Relaxed crystal structures

Pr5OsTl2 (Pbam), relaxed in r2SCAN:
{"group": "Pbam", "cell": {"a": 8.154, "b": 12.591, "c": 4.811}, "sites": [["Pr", "2a", 0, 0, 0], ["Pr", "4g", 0.1415, 0.2998, 0], ["Pr", "4h", 0.1832, 0.5702, 0.5], ["Os", "2c", 0, 0.5, 0], ["Tl", "4h", 0.0711, 0.8297, 0.5]]}

Pr3Os (Pnma), relaxed in r2SCAN:
{"group": "Pnma", "cell": {"a": 7.509, "b": 9.764, "c": 6.646}, "sites": [["Pr", "4c", 0.048, 0.25, 0.8592], ["Pr", "8d", 0.1727, 0.0677, 0.3266], ["Os", "4c", 0.8891, 0.25, 0.4542]]}

Pr4OsTl (F-43m), relaxed in r2SCAN:
{"group": "F-43m", "cell": {"a": 14.179}, "sites": [["Pr", "24g", 0.5566, 0.25, 0.25], ["Pr", "24f", 0.1926, 0, 0], ["Pr", "16e", 0.3467, 0.3467, 0.3467], ["Os", "16e", 0.1375, 0.1375, 0.1375], ["Tl", "16e", 0.5834, 0.5834, 0.5834]]}

Pr23Os7Cd4 (P63mc), relaxed in r2SCAN:
{"group": "P6_3mc", "cell": {"a": 10.104, "c": 22.567}, "sites": [["Pr", "2a", 0, 0, 0.0844], ["Pr", "2b", "1/3", "2/3", 0.9357], ["Pr", "6c", 0.2044, 0.7956, 0.0964], ["Pr", "6c", 0.7939, 0.2061, 0.1379], ["Pr", "6c", 0.4622, 0.5378, 0.2316], ["Pr", "6c", 0.7952, 0.2048, 0.3025], ["Pr", "6c", 0.2042, 0.7958, 0.3661], ["Pr", "6c", 0.8731, 0.1269, 0.4489], ["Pr", "6c", 0.4614, 0.5386, 0.4994], ["Os", "6c", 0.8524, 0.1476, 0.0227], ["Os", "6c", 0.5157, 0.4843, 0.3728], ["Os", "2b", "1/3", "2/3", 0.7154], ["Cd", "6c", 0.1037, 0.8963, 0.2229], ["Cd", "2a", 0, 0, 0.333]]}

Pr23Os7Tl4 (P63mc), relaxed in r2SCAN:
{"group": "P6_3mc", "cell": {"a": 10.086, "c": 22.792}, "sites": [["Pr", "2a", 0, 0, 0.0844], ["Pr", "2b", "1/3", "2/3", 0.9322], ["Pr", "6c", 0.2062, 0.7938, 0.0931], ["Pr", "6c", 0.7943, 0.2057, 0.1375], ["Pr", "6c", 0.4637, 0.5363, 0.2306], ["Pr", "6c", 0.7974, 0.2026, 0.3016], ["Pr", "6c", 0.2027, 0.7973, 0.3644], ["Pr", "6c", 0.8714, 0.1286, 0.4497], ["Pr", "6c", 0.4602, 0.5398, 0.4974], ["Os", "6c", 0.8519, 0.1481, 0.0218], ["Os", "6c", 0.5151, 0.4849, 0.3707], ["Os", "2b", "1/3", "2/3", 0.715], ["Tl", "6c", 0.1106, 0.8894, 0.2196], ["Tl", "2a", 0, 0, 0.3396]]}

Pr23Os7Tl4 (P63mc), relaxed in PBEsol:
{"group": "P6_3mc", "cell": {"a": 9.959, "c": 22.429}, "sites": [["Pr", "2a", 0, 0, 0.0844], ["Pr", "2b", "1/3", "2/3", 0.9357], ["Pr", "6c", 0.2058, 0.7942, 0.0926], ["Pr", "6c", 0.7949, 0.2051, 0.1382], ["Pr", "6c", 0.4631, 0.5369, 0.2306], ["Pr", "6c", 0.797, 0.203, 0.302], ["Pr", "6c", 0.203, 0.797, 0.3653], ["Pr", "6c", 0.8707, 0.1293, 0.4484], ["Pr", "6c", 0.46, 0.54, 0.4988], ["Os", "6c", 0.8526, 0.1474, 0.0214], ["Os", "6c", 0.5166, 0.4834, 0.3729], ["Os", "2b", "1/3", "2/3", 0.7162], ["Tl", "6c", 0.1102, 0.8898, 0.2203], ["Tl", "2a", 0, 0, 0.3393]]}

Pr3Os4Al12 (P63/mmc), relaxed in r2SCAN:
{"group": "P6_3/mmc", "cell": {"a": 8.89, "c": 9.69}, "sites": [["Pr", "6h", 0.1926, 0.3852, 0.25], ["Os", "6g", 0.5, 0, 0], ["Os", "2a", 0, 0, 0], ["Al", "12k", 0.1632, 0.3264, 0.573], ["Al", "6h", 0.5626, 0.1252, 0.25], ["Al", "4f", "1/3", "2/3", 0.0041], ["Al", "2b", 0, 0, 0.25]]}

Pr23Ir7Tl4 (P63mc), relaxed in r2SCAN:
{"group": "P6_3mc", "cell": {"a": 10.095, "c": 22.932}, "sites": [["Pr", "2a", 0, 0, 0.0844], ["Pr", "2b", "1/3", "2/3", 0.9298], ["Pr", "6c", 0.21, 0.79, 0.089], ["Pr", "6c", 0.7942, 0.2058, 0.134], ["Pr", "6c", 0.4611, 0.5389, 0.2255], ["Pr", "6c", 0.7991, 0.2009, 0.2974], ["Pr", "6c", 0.2037, 0.7963, 0.3592], ["Pr", "6c", 0.8714, 0.1286, 0.4471], ["Pr", "6c", 0.4595, 0.5405, 0.4928], ["Ir", "6c", 0.8559, 0.1441, 0.0178], ["Ir", "6c", 0.5193, 0.4807, 0.3672], ["Ir", "2b", "1/3", "2/3", 0.7155], ["Tl", "6c", 0.1122, 0.8878, 0.215], ["Tl", "2a", 0, 0, 0.3375]]}

Pr23Ru7Tl4 (P63mc), relaxed in r2SCAN:
{"group": "P6_3mc", "cell": {"a": 10.039, "c": 22.808}, "sites": [["Pr", "2a", 0, 0, 0.0844], ["Pr", "2b", "1/3", "2/3", 0.9321], ["Pr", "6c", 0.2084, 0.7916, 0.0913], ["Pr", "6c", 0.7941, 0.2059, 0.1361], ["Pr", "6c", 0.4616, 0.5384, 0.228], ["Pr", "6c", 0.7976, 0.2024, 0.3005], ["Pr", "6c", 0.2038, 0.7962, 0.3617], ["Pr", "6c", 0.872, 0.128, 0.4491], ["Pr", "6c", 0.4593, 0.5407, 0.4961], ["Ru", "6c", 0.8516, 0.1484, 0.0214], ["Ru", "6c", 0.5151, 0.4849, 0.3695], ["Ru", "2b", "1/3", "2/3", 0.7127], ["Tl", "6c", 0.1107, 0.8893, 0.2179], ["Tl", "2a", 0, 0, 0.3389]]}

Pr22ThOs7Tl4 (P63mc), relaxed in r2SCAN:
{"group": "P6_3mc", "cell": {"a": 10.051, "c": 22.899}, "sites": [["Pr", "2a", 0, 0, 0.0844], ["Th", "2b", "1/3", "2/3", 0.9277], ["Pr", "6c", 0.2064, 0.7936, 0.0923], ["Pr", "6c", 0.7943, 0.2057, 0.1371], ["Pr", "6c", 0.4626, 0.5374, 0.2298], ["Pr", "6c", 0.798, 0.202, 0.3003], ["Pr", "6c", 0.203, 0.797, 0.3646], ["Pr", "6c", 0.8709, 0.1291, 0.4492], ["Pr", "6c", 0.461, 0.539, 0.4977], ["Os", "6c", 0.8519, 0.1481, 0.022], ["Os", "6c", 0.5206, 0.4794, 0.3731], ["Os", "2b", "1/3", "2/3", 0.714], ["Tl", "6c", 0.1106, 0.8894, 0.2188], ["Tl", "2a", 0, 0, 0.3394]]}

Pr22ThOs7Tl4 (Cmc21), relaxed in r2SCAN:
{"group": "Cmc2_1", "cell": {"a": 9.988, "b": 17.577, "c": 22.824}, "sites": [["Pr", "4a", 0, -0.0002, 0.0844], ["Pr", "4a", 0, 0.6714, 0.9334], ["Pr", "4a", 0, 0.7876, 0.0959], ["Pr", "8b", 0.3078, 0.103, 0.0912], ["Pr", "4a", 0, 0.2055, 0.1378], ["Pr", "8b", 0.1897, 0.398, 0.1374], ["Pr", "4a", 0, 0.5409, 0.2283], ["Pr", "8b", 0.6972, 0.2328, 0.231], ["Pr", "4a", 0, 0.202, 0.3023], ["Pr", "8b", 0.1934, 0.4006, 0.3014], ["Pr", "4a", 0, 0.7963, 0.3616], ["Pr", "8b", 0.3029, 0.1016, 0.3648], ["Pr", "4a", 0, 0.1263, 0.4521], ["Pr", "8b", 0.3057, 0.4326, 0.4474], ["Th", "4a", 0, 0.5374, 0.495], ["Pr", "8b", 0.6874, 0.2285, 0.4967], ["Os", "4a", 0, 0.1469, 0.0236], ["Os", "8b", 0.2625, 0.4331, 0.019], ["Os", "4a", 0, 0.4833, 0.3771], ["Os", "8b", 0.7724, 0.2577, 0.3704], ["Os", "4a", 0, 0.6668, 0.7155], ["Tl", "4a", 0, 0.8892, 0.2178], ["Tl", "8b", 0.1666, 0.0554, 0.2195], ["Tl", "4a", 0, 0.0002, 0.3395]]}

Pr22ThOs7Tl4 (Cmc21), relaxed in r2SCAN:
{"group": "Cmc2_1", "cell": {"a": 10.094, "b": 17.52, "c": 22.744}, "sites": [["Pr", "4a", 0, -0.0028, 0.0844], ["Pr", "4a", 0, 0.6706, 0.9288], ["Pr", "4a", 0, 0.7884, 0.0904], ["Pr", "8b", 0.3036, 0.103, 0.0898], ["Th", "4a", 0, 0.2079, 0.1329], ["Pr", "8b", 0.1924, 0.3966, 0.1337], ["Pr", "4a", 0, 0.5393, 0.2277], ["Pr", "8b", 0.7006, 0.2298, 0.2271], ["Pr", "4a", 0, 0.1957, 0.3003], ["Pr", "8b", 0.1944, 0.3956, 0.2981], ["Pr", "4a", 0, 0.7929, 0.3585], ["Pr", "8b", 0.3035, 0.0978, 0.3615], ["Pr", "4a", 0, 0.1242, 0.4489], ["Pr", "8b", 0.3085, 0.4318, 0.4468], ["Pr", "4a", 0, 0.536, 0.494], ["Pr", "8b", 0.69, 0.2263, 0.4932], ["Os", "4a", 0, 0.1499, 0.0282], ["Os", "8b", 0.2759, 0.4314, 0.0185], ["Os", "4a", 0, 0.481, 0.3662], ["Os", "8b", 0.7723, 0.2551, 0.3677], ["Os", "4a", 0, 0.6807, 0.7091], ["Tl", "4a", 0, 0.8853, 0.2152], ["Tl", "8b", 0.1669, 0.0518, 0.2177], ["Tl", "4a", 0, -0.0044, 0.3371]]}
